Relaxed surfaces of LiPd (Pm-3m)

Miller indices refer to the conventional cell with roughly a = 2.9 Å. A slab's termination, or an adsorbate's site, needn't be the most stable one. Unless it was free, the lattice is the bulk crystal's, which may come from another functional.

A (110) slab (8 Li and 8 Pd atoms), relaxed in PBEsol:
16
Lattice="2.9388 0 0 0 4.1562 0 0 0 28.8265" pbc="T T F"
Li 0 0 6.878
Pd 1.469 2.078 7.319
Pd 1.469 0 9.157
Li 0 2.078 9.307
Li 0 0 11.262
Pd 1.469 2.078 11.333
Pd 1.469 0 13.358
Li 0 2.078 13.398
Li 0 0 15.428
Pd 1.469 2.078 15.468
Pd 1.469 0 17.494
Li 0 2.078 17.564
Li 0 0 19.52
Pd 1.469 2.078 19.669
Pd 1.469 0 21.508
Li 0 2.078 21.948

A (210) slab (24 Li and 24 Pd atoms), relaxed in PBEsol:
48
Lattice="2.9388 0 0 0 13.1429 0 0 0 30.0515" pbc="T T F"
Pd 1.469 12.209 7.41
Li 0 1.184 7.599
Li 0 8.017 7.614
Pd 1.469 3.131 8.524
Pd 1.469 9.81 8.579
Li 0 5.25 8.724
Li 0 11.748 9.34
Pd 1.469 7.222 9.59
Pd 1.469 0.612 9.735
Li 0 2.603 10.43
Li 0 9.133 10.511
Pd 1.469 4.688 10.846
Pd 1.469 11.104 11.271
Li 0 6.615 11.623
Li 0 13.13 11.753
Pd 1.469 1.966 12.356
Pd 1.469 8.532 12.512
Li 0 3.999 12.853
Li 0 10.477 13.235
Pd 1.469 5.933 13.602
Pd 1.469 12.484 13.755
Li 0 1.33 14.329
Li 0 7.845 14.468
Pd 1.469 3.338 14.858
Pd 1.469 9.805 15.193
Li 0 5.297 15.584
Li 0 11.813 15.723
Pd 1.469 0.659 16.297
Pd 1.469 7.21 16.449
Li 0 2.666 16.816
Li 0 9.144 17.198
Pd 1.469 4.611 17.539
Pd 1.469 11.177 17.696
Li 0 0.013 18.299
Li 0 6.528 18.428
Pd 1.469 2.039 18.78
Pd 1.469 8.454 19.205
Li 0 4.01 19.54
Li 0 10.54 19.621
Pd 1.469 12.531 20.317
Pd 1.469 5.92 20.461
Li 0 1.395 20.711
Li 0 7.893 21.327
Pd 1.469 3.333 21.472
Pd 1.469 10.012 21.527
Li 0 5.125 22.437
Li 0 11.959 22.452
Pd 1.469 0.933 22.641

A (100) slab (5 Li and 5 Pd atoms), relaxed in PBEsol with the first 4 atoms held:
10
Lattice="2.9388 0 0 0 2.9388 0 0 0 27.5048" pbc="T T F"
Pd 1.469 1.469 11.548
Li 0 0 13.018
Pd 1.469 1.469 14.487
Li 0 0 15.957
Li 0 0 7.062
Pd 1.469 1.469 8.555
Li 0 0 10.058
Pd 1.469 1.469 17.403
Li 0 0 18.862
Pd 1.469 1.469 20.244

A (310) slab (15 Li and 15 Pd atoms), relaxed in PBEsol:
30
Lattice="2.9388 0 0 0 9.2934 0 0 0 27.2908" pbc="T T F"
Li 0 0.135 7.001
Pd 1.469 4.38 7.349
Li 0 6.475 7.798
Pd 1.469 1.83 8.161
Pd 1.469 8.385 8.843
Li 0 3.669 9.192
Pd 1.469 5.656 9.813
Li 0 0.886 9.956
Li 0 7.498 10.746
Pd 1.469 2.726 10.998
Li 0 4.68 11.737
Pd 1.469 0.002 11.831
Pd 1.469 6.552 12.594
Li 0 1.815 12.846
Pd 1.469 3.717 13.645
Li 0 8.364 13.645
Li 0 5.619 14.445
Pd 1.469 0.882 14.697
Pd 1.469 7.433 15.46
Li 0 2.755 15.554
Pd 1.469 4.708 16.292
Li 0 9.23 16.545
Li 0 6.549 17.334
Pd 1.469 1.779 17.478
Li 0 3.765 18.099
Pd 1.469 8.343 18.448
Pd 1.469 5.604 19.129
Li 0 0.959 19.493
Pd 1.469 3.055 19.942
Li 0 7.299 20.29
